Relaxed point defects in NiMgCdO4 (Imma)

Each is one defect in a periodic cell, named by the atoms that it adds and removes. Nearby atoms may have rearranged, and its site needn't be the most stable one. Unless it was free, the lattice is the bulk crystal's, which may come from another functional.

One O vacancy (Cd12Mg12Ni12O47, charge +2), loosely relaxed in r2SCAN:
83
Lattice="9.0019 -2.9563 -4.367 9.0019 2.9563 4.367 0 -5.9127 8.734" pbc="T T T"
O 9.002 -3.137 -2.483
Cd 9 -1.455 -1.243
O 7.237 -4.45 -0.077
O 10.767 -4.449 -0.076
Ni 6.012 -2.973 -0.006
Ni 11.993 -2.972 -0.006
O 7.214 -1.482 0.038
O 10.789 -1.482 0.038
Ni 5.975 -0.023 -0.003
Ni 12.027 -0.023 -0.004
O 4.772 -1.509 0.069
O 13.232 -1.508 0.069
Cd 9.001 -4.473 1.168
O 6.021 -2.801 1.864
O 11.983 -2.802 1.864
O 5.97 -0.162 1.854
O 12.034 -0.162 1.853
Mg 7.473 -1.434 2.137
Mg 10.531 -1.434 2.136
Mg 1.499 -1.494 2.172
Mg 4.494 -1.507 2.181
Mg 13.51 -1.507 2.18
Mg 16.505 -1.494 2.172
O 9.002 -2.759 2.413
O 2.979 -2.82 2.495
O 15.024 -2.82 2.495
O 2.995 -0.196 2.502
O 9.003 -0.152 2.481
O 15.008 -0.196 2.501
O 9.002 -6.015 2.579
Cd 5.994 1.483 3.15
Cd 6.009 -4.429 3.182
Cd 11.995 -4.429 3.182
Cd 12.012 1.482 3.151
Ni 9.002 -2.901 4.198
O 4.197 -1.506 4.294
O 7.788 -1.489 4.279
O 10.217 -1.488 4.279
O 13.806 -1.506 4.293
Ni 9.002 0.008 4.336
Ni 9.003 -8.844 4.395
O 7.796 -7.332 4.374
O 10.209 -7.332 4.374
Ni 9.002 -5.841 4.429
O 4.199 -4.446 4.417
O 13.804 -4.446 4.417
Ni 2.982 -2.97 4.359
Ni 15.02 -2.969 4.359
O 7.791 1.486 4.42
O 10.214 1.485 4.421
O 7.801 -4.307 4.513
O 10.204 -4.306 4.513
Cd 5.951 -1.485 5.549
Cd 12.055 -1.484 5.548
Cd 5.948 -7.453 5.56
Cd 12.056 -7.452 5.559
O 2.972 -5.744 6.225
O 15.032 -5.744 6.226
O 2.992 -3.11 6.232
O 15.012 -3.11 6.232
O 9.002 0.1 6.201
O 9.002 -5.577 6.319
Mg 4.478 -4.428 6.539
Mg 13.526 -4.428 6.539
Mg 7.351 -4.585 6.585
Mg 10.652 -4.585 6.585
Mg 1.496 -4.41 6.594
Mg 16.508 -4.41 6.593
O 5.903 -5.814 6.865
O 12.1 -5.813 6.865
O 6.085 -3.127 6.851
O 11.917 -3.127 6.852
Cd 9.002 -1.446 7.558
O 4.794 -4.42 8.648
O 13.21 -4.421 8.647
O 7.229 -4.461 8.664
O 10.774 -4.461 8.664
Ni 6.028 -2.966 8.734
Ni 11.976 -2.965 8.734
O 7.259 -1.502 8.805
O 10.745 -1.503 8.806
Cd 9.001 -4.379 9.963
O 9.002 -2.745 11.273

One O vacancy (Cd12Mg12Ni12O47, charge +1, atomic moments summing to 0.9 μB), loosely relaxed in r2SCAN:
83
Lattice="9.0019 -2.9563 -4.367 9.0019 2.9563 4.367 0 -5.9127 8.734" pbc="T T T"
O 9.002 -3.134 -2.475
Cd 9.002 -1.47 -1.208
O 7.225 -4.454 -0.077
O 10.779 -4.454 -0.077
Ni 5.998 -2.973 -0.007
Ni 12.005 -2.973 -0.006
O 7.197 -1.481 0.034
O 10.807 -1.48 0.034
Ni 5.976 -0.023 -0.004
Ni 12.03 -0.023 -0.004
O 4.761 -1.503 0.064
O 13.242 -1.503 0.064
Cd 9.002 -4.445 1.178
O 6.002 -2.804 1.86
O 12.002 -2.804 1.86
O 5.98 -0.17 1.853
O 12.023 -0.17 1.852
Mg 7.498 -1.461 2.14
Mg 10.506 -1.461 2.14
Mg 1.502 -1.494 2.176
Mg 4.496 -1.506 2.18
Mg 13.508 -1.506 2.18
Mg 16.502 -1.494 2.176
O 9.002 -2.734 2.324
O 2.985 -2.818 2.493
O 15.018 -2.818 2.493
O 2.999 -0.194 2.498
O 15.004 -0.194 2.498
O 9.002 -0.133 2.49
O 9.002 -6.014 2.587
Cd 6.011 1.476 3.146
Cd 11.993 1.477 3.147
Cd 6.048 -4.427 3.186
Cd 11.956 -4.428 3.186
Ni 9.002 -2.902 4.248
O 4.206 -1.508 4.291
O 7.775 -1.459 4.283
O 10.229 -1.459 4.283
O 13.799 -1.509 4.29
Ni 9.003 0.012 4.342
Ni 9.001 -8.84 4.399
O 7.79 -7.338 4.37
O 10.214 -7.338 4.37
Ni 9.002 -5.842 4.444
O 4.208 -4.449 4.411
O 13.795 -4.448 4.411
Ni 2.987 -2.969 4.353
Ni 15.018 -2.97 4.352
O 7.785 1.497 4.432
O 10.219 1.498 4.432
O 7.785 -4.333 4.549
O 10.219 -4.333 4.549
Cd 5.97 -1.482 5.539
Cd 12.035 -1.481 5.539
Cd 5.954 -7.45 5.558
Cd 12.051 -7.45 5.557
O 2.97 -5.742 6.224
O 15.034 -5.742 6.224
O 2.995 -3.109 6.229
O 15.008 -3.109 6.229
O 9.002 0.107 6.214
O 9.002 -5.601 6.343
Mg 4.477 -4.425 6.535
Mg 13.527 -4.425 6.535
Mg 7.353 -4.591 6.576
Mg 10.651 -4.591 6.576
Mg 1.493 -4.403 6.59
Mg 16.511 -4.403 6.59
O 5.897 -5.813 6.866
O 12.107 -5.813 6.866
O 6.085 -3.127 6.852
O 11.919 -3.127 6.851
Cd 9.002 -1.47 7.531
O 4.789 -4.419 8.646
O 13.215 -4.418 8.646
O 7.23 -4.456 8.66
O 10.774 -4.457 8.66
Ni 6.02 -2.962 8.73
Ni 11.982 -2.962 8.73
O 7.261 -1.505 8.798
O 10.743 -1.505 8.798
Cd 9.002 -4.383 9.961
O 9.002 -2.745 11.27

One Cd vacancy (Cd11Mg12Ni12O48, charge -2), loosely relaxed in r2SCAN:
83
Lattice="9.0019 -2.9563 -4.367 9.0019 2.9563 4.367 0 -5.9127 8.734" pbc="T T T"
O 9.033 -3.049 -2.553
Cd 7.5 -1.479 -2.183
O 7.216 -4.435 -0.076
O 10.8 -4.424 -0.059
Ni 5.992 -2.958 0.035
Ni 12.012 -2.926 0
O 10.805 -1.498 0.001
Ni 12.006 -0.001 0
O 4.767 -1.489 0.15
O 7.201 -1.484 0.099
O 13.237 -1.468 0.079
Ni 5.979 -0.006 0.05
Cd 9.003 -4.393 1.16
O 6.012 -2.817 1.92
O 12.018 -2.777 1.87
O 6.019 -0.168 1.932
O 11.959 -0.175 1.864
Mg 10.491 -1.487 2.128
Mg 4.527 -1.49 2.235
Mg 7.506 -1.489 2.201
Mg 16.512 -1.462 2.17
Mg 1.51 -1.414 2.187
Mg 13.509 -1.42 2.171
O 8.998 -6.054 2.446
O 2.991 -2.781 2.5
O 9.011 -2.799 2.522
O 15.006 -2.768 2.477
O 3.055 -0.17 2.507
O 9.003 -0.179 2.508
O 14.99 -0.097 2.535
Cd 11.998 -4.434 3.143
Cd 12.146 1.477 3.111
Cd 6.006 -4.476 3.205
Cd 5.998 1.512 3.178
O 10.24 -7.382 4.219
O 7.811 -7.386 4.265
Ni 9.017 -5.91 4.331
O 4.246 -1.504 4.315
O 7.794 -1.478 4.331
O 10.237 -1.48 4.313
O 13.769 -1.485 4.295
O 4.21 -4.448 4.426
O 7.793 -4.436 4.443
O 10.242 -4.428 4.439
O 13.774 -4.435 4.422
Ni 3.004 -2.958 4.366
Ni 9.016 -2.957 4.385
Ni 14.992 -2.957 4.35
Ni 9.025 0.011 4.365
O 7.806 1.486 4.414
O 10.266 1.477 4.392
Cd 11.866 -7.392 5.621
Cd 5.998 -1.494 5.591
Cd 12.014 -1.48 5.592
O 9.022 -5.817 6.199
O 2.952 -5.744 6.226
O 15.008 -5.737 6.226
O 3.016 -3.132 6.232
O 15 -3.115 6.213
O 9.024 0.199 6.237
O 9.005 -3.146 6.258
Mg 4.497 -4.5 6.547
Mg 1.482 -4.424 6.5
Mg 16.505 -4.425 6.532
Mg 7.498 -4.453 6.565
Mg 10.502 -4.494 6.564
Mg 13.521 -4.427 6.606
O 5.975 -5.821 6.919
O 12.053 -5.74 6.87
O 5.985 -3.158 6.863
O 11.993 -3.138 6.864
Cd 9.01 -1.464 7.51
O 4.745 -4.435 8.709
O 7.201 -4.444 8.687
O 10.774 -4.447 8.657
O 13.204 -4.415 8.733
Ni 5.985 -2.967 8.735
Ni 11.998 -2.986 8.733
O 7.216 -1.479 8.769
O 10.761 -1.453 8.786
Cd 9.008 -4.471 9.923
O 8.991 -2.789 11.168
Ni 9.029 -2.954 13.049

One Cd vacancy (Cd11Mg12Ni12O48, charge -1, atomic moments summing to 0.9 μB), loosely relaxed in r2SCAN:
83
Lattice="9.0019 -2.9563 -4.367 9.0019 2.9563 4.367 0 -5.9127 8.734" pbc="T T T"
O 8.98 -3.02 -2.556
Cd 7.502 -1.479 -2.181
O 7.224 -4.434 -0.073
O 10.799 -4.42 -0.059
Ni 6.013 -2.948 0.044
Ni 12.012 -2.924 0.001
O 10.803 -1.497 0.002
Ni 12.005 -0.001 0
O 4.785 -1.488 0.141
O 7.228 -1.486 0.105
O 13.235 -1.465 0.075
Ni 6.007 -0.017 0.061
Cd 9.014 -4.388 1.167
O 6.014 -2.814 1.91
O 12.017 -2.776 1.869
O 6.021 -0.171 1.922
O 11.965 -0.169 1.867
Mg 10.493 -1.484 2.133
Mg 4.519 -1.489 2.233
Mg 7.518 -1.49 2.212
Mg 16.509 -1.484 2.17
Mg 1.516 -1.41 2.202
Mg 13.502 -1.416 2.158
O 8.995 -6.055 2.456
O 2.99 -2.781 2.5
O 9.014 -2.8 2.535
O 14.998 -2.751 2.468
O 3.049 -0.164 2.503
O 9.005 -0.175 2.523
O 15.037 -0.066 2.537
Cd 11.985 -4.433 3.143
Cd 12.122 1.477 3.128
Cd 5.996 -4.481 3.199
Cd 5.987 1.517 3.171
O 10.224 -7.382 4.226
O 7.781 -7.385 4.261
Ni 8.996 -5.922 4.321
Ni 14.997 -2.951 4.341
O 4.246 -1.503 4.311
O 7.8 -1.476 4.348
O 10.233 -1.48 4.328
O 13.783 -1.465 4.281
O 4.21 -4.449 4.425
O 7.785 -4.436 4.44
O 13.778 -4.433 4.406
Ni 3.003 -2.957 4.367
Ni 9.015 -2.962 4.393
Ni 9.027 0.017 4.376
O 7.796 1.486 4.412
O 10.249 1.502 4.41
O 10.228 -4.449 4.452
Cd 11.889 -7.391 5.606
Cd 5.983 -1.494 5.597
Cd 12.027 -1.482 5.59
O 2.958 -5.75 6.23
O 8.974 -5.848 6.196
O 15.006 -5.739 6.211
O 3.017 -3.133 6.234
O 14.996 -3.114 6.198
O 9.028 0.221 6.247
O 9.013 -3.164 6.266
Mg 4.491 -4.504 6.532
Mg 1.489 -4.425 6.5
Mg 16.493 -4.424 6.521
Mg 10.509 -4.498 6.576
Mg 7.502 -4.43 6.565
Mg 13.518 -4.43 6.6
O 6.028 -5.85 6.922
O 12.046 -5.746 6.867
O 5.981 -3.178 6.855
O 11.993 -3.139 6.864
Cd 9.026 -1.464 7.504
O 4.759 -4.461 8.691
O 7.213 -4.443 8.69
O 10.775 -4.449 8.658
O 13.209 -4.419 8.731
Ni 5.98 -2.975 8.726
Ni 12.001 -2.991 8.733
O 7.208 -1.482 8.752
O 10.764 -1.455 8.789
Cd 9.021 -4.476 9.929
O 8.988 -2.787 11.178
Ni 9.003 -2.941 13.039

One Ni vacancy (Cd12Mg12Ni11O48, charge -4), loosely relaxed in r2SCAN:
83
Lattice="9.0019 -2.9563 -4.367 9.0019 2.9563 4.367 0 -5.9127 8.734" pbc="T T T"
Cd 9.003 -1.57 -1.438
O 9.003 -3.604 -1.287
O 6.983 -4.522 0.035
O 11.024 -4.522 0.035
Ni 5.942 -2.94 -0.01
Ni 12.064 -2.94 -0.01
O 7.238 -1.477 0.039
O 10.768 -1.477 0.04
O 4.768 -1.43 0.041
O 13.239 -1.43 0.042
Ni 6.021 -0.002 -0.002
Ni 11.985 -0.003 -0.001
Cd 9.004 -4.244 0.887
O 5.995 -2.759 1.852
O 12.012 -2.76 1.852
O 6.035 -0.123 1.867
O 11.971 -0.123 1.868
Mg 7.509 -1.464 2.177
Mg 10.497 -1.464 2.177
Mg 4.533 -1.409 2.159
Mg 13.473 -1.409 2.16
Mg 1.522 -1.634 2.314
Mg 16.485 -1.634 2.314
O 9.004 -5.832 2.356
O 3.167 -2.79 2.525
O 9.003 -2.798 2.469
O 14.839 -2.79 2.527
O 2.974 -0.164 2.476
O 15.033 -0.165 2.476
O 9.003 -0.134 2.572
Cd 11.898 -4.45 3.095
Cd 6.11 -4.45 3.094
Cd 6.147 1.496 3.246
Cd 11.859 1.497 3.246
O 7.653 -7.068 4.042
O 10.356 -7.062 4.041
Ni 9 -5.813 4.237
O 7.76 -1.556 4.278
O 10.248 -1.554 4.278
O 4.387 -1.378 4.277
O 13.619 -1.379 4.278
Ni 3.237 -2.96 4.364
Ni 9.005 -2.959 4.366
Ni 14.77 -2.96 4.365
O 4.388 -4.54 4.453
O 13.619 -4.54 4.454
O 7.76 -4.363 4.453
O 10.247 -4.365 4.452
Ni 9.003 -0.107 4.498
O 7.649 1.143 4.689
O 10.353 1.148 4.688
Cd 6.148 -7.415 5.483
Cd 11.86 -7.415 5.485
Cd 6.11 -1.468 5.636
Cd 11.897 -1.47 5.637
O 9.005 -5.785 6.162
O 3.167 -3.128 6.203
O 14.84 -3.128 6.205
O 2.974 -5.753 6.255
O 15.033 -5.753 6.255
O 9.004 -3.121 6.263
Mg 1.522 -4.284 6.416
Mg 16.486 -4.285 6.417
O 9.004 -0.086 6.379
Mg 4.534 -4.509 6.571
Mg 7.51 -4.455 6.554
Mg 10.498 -4.455 6.554
Mg 13.474 -4.509 6.572
O 6.035 -5.795 6.863
O 11.973 -5.795 6.864
O 5.996 -3.158 6.879
O 12.012 -3.159 6.879
Cd 9.004 -1.676 7.847
O 4.768 -4.488 8.689
O 13.239 -4.488 8.689
O 7.239 -4.441 8.692
O 10.769 -4.441 8.692
Ni 5.942 -2.977 8.74
Ni 12.065 -2.977 8.741
O 6.984 -1.397 8.697
O 11.023 -1.397 8.696
O 9.004 -2.315 10.018
Cd 9.003 -4.347 10.169

One Ni vacancy (Cd12Mg12Ni11O48, charge -3, atomic moments summing to 0.9 μB), loosely relaxed in r2SCAN:
83
Lattice="9.0019 -2.9563 -4.367 9.0019 2.9563 4.367 0 -5.9127 8.734" pbc="T T T"
Cd 9.004 -1.579 -1.454
O 9.003 -3.624 -1.302
O 6.993 -4.523 0.027
O 11.013 -4.523 0.026
Ni 5.948 -2.942 -0.015
Ni 12.059 -2.943 -0.015
O 7.248 -1.485 0.032
O 10.759 -1.485 0.033
O 4.781 -1.43 0.038
O 13.226 -1.431 0.039
Ni 6.036 -0.003 -0.002
Ni 11.971 -0.003 -0.001
Cd 9.004 -4.249 0.884
O 6 -2.765 1.845
O 12.006 -2.766 1.846
O 6.039 -0.125 1.864
O 11.967 -0.125 1.865
Mg 7.502 -1.466 2.176
Mg 10.504 -1.467 2.176
Mg 4.538 -1.411 2.156
Mg 13.469 -1.411 2.156
Mg 1.542 -1.633 2.306
Mg 16.464 -1.633 2.307
O 9.003 -5.837 2.361
O 3.173 -2.795 2.525
O 9.003 -2.805 2.471
O 14.834 -2.796 2.527
O 2.977 -0.165 2.471
O 15.03 -0.165 2.471
O 9.003 -0.144 2.575
Cd 6.094 -4.447 3.1
Cd 11.914 -4.447 3.1
Cd 6.131 1.49 3.246
Cd 11.875 1.491 3.246
O 7.654 -7.063 4.049
O 10.354 -7.059 4.049
Ni 9.002 -5.81 4.242
O 7.759 -1.558 4.281
O 10.249 -1.556 4.28
O 4.38 -1.382 4.273
O 13.628 -1.382 4.274
O 10.247 -4.362 4.45
Ni 3.228 -2.959 4.365
Ni 9.005 -2.959 4.366
Ni 14.778 -2.959 4.366
O 4.38 -4.536 4.458
O 13.627 -4.536 4.458
O 7.76 -4.361 4.45
Ni 9.003 -0.111 4.491
O 7.652 1.141 4.682
O 10.352 1.143 4.681
Cd 6.133 -7.408 5.485
Cd 11.875 -7.408 5.485
Cd 6.093 -1.471 5.632
Cd 11.913 -1.472 5.632
O 9.004 -5.774 6.158
O 3.172 -3.122 6.204
O 14.835 -3.123 6.205
O 2.977 -5.753 6.261
O 15.03 -5.754 6.26
O 9.004 -3.115 6.261
Mg 1.543 -4.286 6.424
Mg 16.464 -4.287 6.425
O 9.003 -0.082 6.371
Mg 4.538 -4.507 6.575
Mg 7.503 -4.452 6.555
Mg 10.505 -4.452 6.555
Mg 13.47 -4.507 6.576
O 6.039 -5.793 6.867
O 11.968 -5.793 6.867
O 6 -3.153 6.886
O 12.007 -3.153 6.886
Cd 9.004 -1.67 7.846
O 4.782 -4.487 8.693
O 13.226 -4.488 8.693
O 7.248 -4.433 8.699
O 10.759 -4.432 8.699
Ni 5.948 -2.975 8.746
Ni 12.06 -2.975 8.746
O 6.994 -1.394 8.705
O 11.013 -1.395 8.704
O 9.003 -2.295 10.034
Cd 9.004 -4.338 10.185

One interstitial O atom (Cd12Mg12Ni12O49, charge -2), loosely relaxed in r2SCAN:
85
Lattice="9.0019 -2.9563 -4.367 9.0019 2.9563 4.367 0 -5.9127 8.734" pbc="T T T"
O 9.033 -3.178 -2.531
Cd 9.05 -1.516 -1.277
O 7.27 -4.476 -0.107
Ni 6.069 -2.963 -0.058
O 4.975 -1.425 -0.1
O 10.793 -4.458 -0.012
Ni 12.001 -2.986 0.01
O 7.312 -1.484 0.042
O 10.779 -1.492 0.047
O 13.223 -1.492 0.047
Ni 12.001 -0.019 -0.028
O 2.997 -2.354 0.658
Cd 8.997 -4.441 1.195
O 5.997 -2.82 1.807
O 5.969 -0.222 1.838
O 12.001 -0.161 1.818
O 12.001 -2.781 1.878
Mg 1.594 -1.589 2.02
Mg 4.406 -1.59 2.019
Mg 7.474 -1.509 2.156
Mg 10.49 -1.474 2.173
Mg 13.513 -1.474 2.173
Mg 16.53 -1.509 2.156
O 8.951 -0.187 2.448
O 15.052 -0.187 2.447
O 8.99 -6.056 2.519
O 8.99 -2.801 2.483
O 15.014 -2.8 2.482
O 3 -0.214 2.514
O 3.002 -2.944 2.769
Cd 5.95 1.441 3.09
Cd 12.003 1.484 3.15
Cd 5.938 -4.407 3.18
Cd 12.001 -4.395 3.21
O 10.178 -7.39 4.337
O 7.707 -7.301 4.31
O 7.733 -1.519 4.261
O 10.175 -1.502 4.282
O 13.829 -1.502 4.281
Ni 8.934 -0.006 4.308
O 10.027 1.532 4.264
Ni 8.97 -5.889 4.38
O 7.747 -4.423 4.436
O 10.21 -4.415 4.441
O 13.793 -4.414 4.441
Ni 8.979 -2.952 4.351
Ni 15.024 -2.952 4.351
O 4.208 -1.501 4.357
O 7.69 1.472 4.409
O 4.238 -4.458 4.541
Ni 3 -2.984 4.527
Cd 5.959 -7.358 5.597
Cd 12.001 -7.437 5.56
Cd 6.005 -1.486 5.563
Cd 12.001 -1.474 5.558
O 8.999 -5.721 6.248
O 15.004 -5.72 6.249
O 9.004 -3.087 6.227
O 14.998 -3.087 6.226
O 9.006 0.137 6.174
O 2.998 -5.768 6.259
O 2.999 -3.164 6.431
Mg 10.503 -4.417 6.537
Mg 13.499 -4.417 6.537
Mg 1.485 -4.434 6.631
Mg 4.513 -4.434 6.632
Mg 7.522 -4.389 6.564
Mg 16.48 -4.388 6.563
O 12.001 -5.75 6.825
O 6.063 -5.701 6.86
O 6.011 -3.1 6.887
O 12.001 -3.099 6.876
Cd 9.061 -1.451 7.546
Ni 6.099 -5.901 8.713
Ni 17.904 -5.901 8.712
O 4.823 -4.433 8.706
O 10.781 -4.439 8.654
O 13.221 -4.439 8.654
O 7.294 -4.345 8.678
Ni 6.03 -2.933 8.747
Ni 12.001 -2.962 8.765
O 7.254 -1.467 8.803
O 10.763 -1.501 8.907
Cd 9.042 -4.403 9.965
O 8.937 -2.745 11.226

One interstitial O atom (Cd12Mg12Ni12O49, charge -1, atomic moments summing to 0.9 μB), loosely relaxed in r2SCAN:
85
Lattice="9.0019 -2.9563 -4.367 9.0019 2.9563 4.367 0 -5.9127 8.734" pbc="T T T"
O 9.015 -3.16 -2.534
Cd 9.05 -1.501 -1.275
O 7.263 -4.463 -0.108
Ni 6.067 -2.959 -0.058
O 4.963 -1.419 -0.092
O 10.795 -4.461 -0.036
Ni 12.001 -2.976 0.007
O 7.302 -1.476 0.035
Ni 12.002 -0.008 -0.01
O 10.782 -1.485 0.052
O 13.22 -1.485 0.052
O 2.999 -2.366 0.836
Cd 8.993 -4.442 1.193
O 6.006 -2.813 1.81
O 5.986 -0.204 1.833
O 12.002 -2.779 1.872
O 12.002 -0.152 1.857
Mg 1.543 -1.561 2.049
Mg 4.456 -1.562 2.049
Mg 7.484 -1.5 2.151
Mg 10.487 -1.471 2.166
Mg 13.516 -1.472 2.166
Mg 16.519 -1.501 2.151
O 9 -6.057 2.515
O 8.993 -2.797 2.478
O 15.01 -2.797 2.478
O 3 -0.232 2.518
O 8.957 -0.177 2.45
O 15.046 -0.177 2.45
O 3.001 -3.065 2.723
Cd 5.95 1.455 3.092
Cd 5.94 -4.411 3.173
Cd 12.001 -4.398 3.193
Cd 12.002 1.459 3.232
O 10.191 -7.391 4.332
O 7.725 -7.309 4.306
Ni 8.978 -2.949 4.344
Ni 15.025 -2.949 4.344
O 4.206 -1.504 4.332
O 7.739 -1.506 4.259
O 10.171 -1.491 4.266
O 13.832 -1.491 4.266
Ni 8.934 -0.002 4.309
O 10.038 1.538 4.274
Ni 8.981 -5.888 4.375
O 7.755 -4.422 4.426
O 10.217 -4.409 4.437
O 13.786 -4.41 4.437
O 7.699 1.48 4.402
O 4.237 -4.457 4.538
Ni 3 -2.973 4.504
Cd 12.001 -1.581 5.47
Cd 5.971 -7.357 5.593
Cd 12.001 -7.439 5.584
Cd 6.009 -1.486 5.56
O 8.998 -5.719 6.242
O 15.004 -5.719 6.243
O 9.01 -3.085 6.219
O 14.993 -3.086 6.219
O 8.996 0.143 6.177
O 2.999 -5.791 6.28
O 2.999 -3.155 6.38
Mg 10.498 -4.423 6.548
Mg 13.504 -4.424 6.548
Mg 1.487 -4.443 6.62
Mg 4.512 -4.443 6.62
Mg 7.521 -4.385 6.554
Mg 16.482 -4.385 6.554
O 12.001 -5.756 6.848
O 6.063 -5.702 6.855
O 6 -3.101 6.882
O 12.001 -3.112 6.891
Cd 9.06 -1.454 7.541
Ni 6.087 -5.891 8.706
Ni 17.916 -5.891 8.706
O 4.81 -4.435 8.699
O 7.276 -4.353 8.673
O 10.784 -4.438 8.671
O 13.219 -4.438 8.671
Ni 6.02 -2.932 8.742
Ni 12.001 -2.963 8.775
O 7.245 -1.465 8.793
O 10.764 -1.501 8.905
Cd 9.03 -4.4 9.96
O 8.937 -2.745 11.222

One interstitial Mg atom (Cd12Mg13Ni12O48, charge +2), loosely relaxed in r2SCAN:
85
Lattice="9.0019 -2.9563 -4.367 9.0019 2.9563 4.367 0 -5.9127 8.734" pbc="T T T"
O 9.031 -3.128 -2.529
Cd 9.019 -1.548 -1.163
O 10.793 -4.408 -0.213
Ni 6.038 -2.956 -0.072
Ni 12.009 -2.952 -0.103
O 7.265 -4.449 -0.031
O 4.804 -1.492 -0.016
O 13.228 -1.487 0.027
Ni 6.002 -0.004 -0.003
Ni 11.998 -0.008 0.015
O 7.237 -1.48 0.081
O 10.797 -1.509 0.094
Cd 9.203 -4.442 1.109
O 12.105 -2.895 1.805
O 5.943 -2.839 1.819
O 5.995 -0.188 1.855
O 12.025 -0.198 1.871
Mg 13.544 -1.453 2.133
Mg 1.516 -1.431 2.084
Mg 4.469 -1.445 2.059
Mg 7.489 -1.468 2.225
Mg 10.556 -1.53 2.245
Mg 16.581 -1.466 2.161
O 2.862 -2.905 2.373
O 15.085 -0.178 2.446
O 2.991 -0.138 2.406
O 15.106 -2.842 2.49
O 9.035 -0.238 2.526
O 8.902 -5.984 2.558
O 8.965 -2.881 2.585
Cd 6.912 -4.421 2.839
Cd 11.999 1.499 3.099
Cd 6.041 1.437 3.175
Cd 11.808 -4.437 3.252
O 4.17 -1.507 4.065
O 13.835 -1.476 4.18
O 7.779 -7.392 4.338
O 10.209 -7.37 4.27
O 4.183 -4.424 4.307
Ni 2.956 -2.971 4.256
O 13.741 -4.43 4.396
Ni 15.003 -2.962 4.366
O 7.819 -1.498 4.425
O 10.293 -1.519 4.422
Ni 9.056 -0.042 4.371
O 7.824 1.436 4.433
O 10.236 1.485 4.381
Ni 8.998 -5.926 4.467
Ni 9.047 -2.95 4.474
O 10.213 -4.47 4.574
O 7.835 -4.415 4.665
Cd 11.99 -7.33 5.526
Cd 5.964 -7.363 5.556
Cd 5.099 -1.501 5.888
O 3.039 -3.041 6.144
O 2.968 -5.684 6.204
O 14.904 -3.081 6.244
Cd 13.26 -1.487 6.248
O 9.014 -5.784 6.325
O 14.923 -5.747 6.285
O 9.138 0.066 6.264
O 9.144 -3.017 6.355
Mg 4.515 -4.454 6.504
Mg 1.448 -4.392 6.486
Mg 10.505 -1.483 6.546
Mg 10.488 -4.491 6.645
Mg 13.427 -4.458 6.57
Mg 16.463 -4.47 6.6
Mg 7.534 -4.479 6.67
O 11.87 -3.032 6.833
O 11.975 -5.75 6.892
O 6.009 -5.735 6.873
O 6.064 -3.084 6.913
Cd 7.751 -1.479 6.855
O 4.767 -4.442 8.647
O 10.77 -4.452 8.715
O 7.2 -4.43 8.745
O 13.182 -4.404 8.664
Ni 11.95 -2.926 8.727
O 10.714 -1.447 8.672
Ni 5.964 -2.967 8.803
O 7.171 -1.492 8.921
Cd 9.007 -4.465 9.997
O 8.981 -2.768 11.226
Ni 9.009 -2.959 13.082

One interstitial Cd atom (Cd13Mg12Ni12O48, charge +2), loosely relaxed in r2SCAN:
85
Lattice="9.0019 -2.9563 -4.367 9.0019 2.9563 4.367 0 -5.9127 8.734" pbc="T T T"
O 8.92 -3.178 -2.492
Cd 8.928 -1.492 -1.261
O 7.123 -4.488 -0.097
O 10.742 -4.458 -0.15
Ni 5.917 -2.985 -0.058
Ni 11.947 -2.966 -0.069
O 4.719 -1.489 0.023
O 7.135 -1.489 -0.019
O 10.726 -1.493 -0.015
Ni 17.929 -0.03 0.023
O 13.148 -1.494 0.058
O 5.971 -2.808 1.827
O 11.863 -2.831 1.814
O 5.939 -0.166 1.816
O 11.919 -0.18 1.833
Cd 10.244 -4.46 1.968
Cd 7.485 -4.455 2.106
Mg 4.465 -1.445 2.138
Mg 7.442 -1.417 2.062
Mg 10.404 -1.418 2.057
Mg 1.433 -1.483 2.162
Mg 13.386 -1.473 2.193
Mg 16.436 -1.542 2.186
O 8.909 -2.808 2.393
O 8.916 -0.118 2.403
O 8.913 -6.102 2.513
Cd 4.746 -4.437 2.52
O 3.02 -2.851 2.497
O 14.833 -2.901 2.525
O 2.961 -0.195 2.454
O 14.91 -0.238 2.469
Cd 12.909 -4.434 2.74
Cd 5.935 1.4 3.194
Cd 11.922 1.423 3.17
O 7.744 -1.466 4.133
O 10.113 -1.466 4.078
O 7.72 -7.419 4.35
O 10.135 -7.416 4.337
O 10.159 -4.432 4.343
Ni 8.937 -2.961 4.285
O 4.183 -1.497 4.345
Ni 8.93 0.009 4.265
Ni 8.93 -5.917 4.398
O 7.715 -4.415 4.395
Ni 2.932 -2.977 4.369
Ni 14.918 -2.991 4.409
O 13.678 -1.513 4.391
O 7.708 1.441 4.444
O 10.15 1.455 4.418
O 4.115 -4.458 4.544
O 13.742 -4.48 4.617
Cd 6.176 -1.52 5.453
Cd 5.932 -7.408 5.595
Cd 11.937 -7.386 5.557
Cd 11.185 -1.515 5.786
O 8.934 -5.704 6.237
O 2.853 -3.117 6.242
O 8.989 -3.047 6.161
O 8.985 0.061 6.165
O 2.893 -5.777 6.268
O 14.96 -5.815 6.288
O 14.981 -3.135 6.291
Mg 10.464 -4.45 6.506
Mg 7.416 -4.403 6.507
Mg 1.401 -4.515 6.591
Mg 4.414 -4.49 6.58
Mg 13.458 -4.517 6.631
Mg 16.438 -4.528 6.622
O 5.937 -5.729 6.839
O 11.937 -5.753 6.861
O 5.847 -3.051 6.895
O 12.012 -3.092 6.901
Cd 8.812 -1.476 7.62
O 7.151 -4.43 8.618
O 10.709 -4.443 8.636
Ni 5.932 -5.917 8.691
Ni 11.932 -5.923 8.714
O 4.715 -4.445 8.675
O 13.14 -4.447 8.711
Ni 5.938 -2.99 8.799
Ni 11.913 -2.983 8.787
O 10.69 -1.496 8.784
O 7.138 -1.515 8.882
Cd 8.921 -4.376 9.865
O 8.927 -2.829 11.265
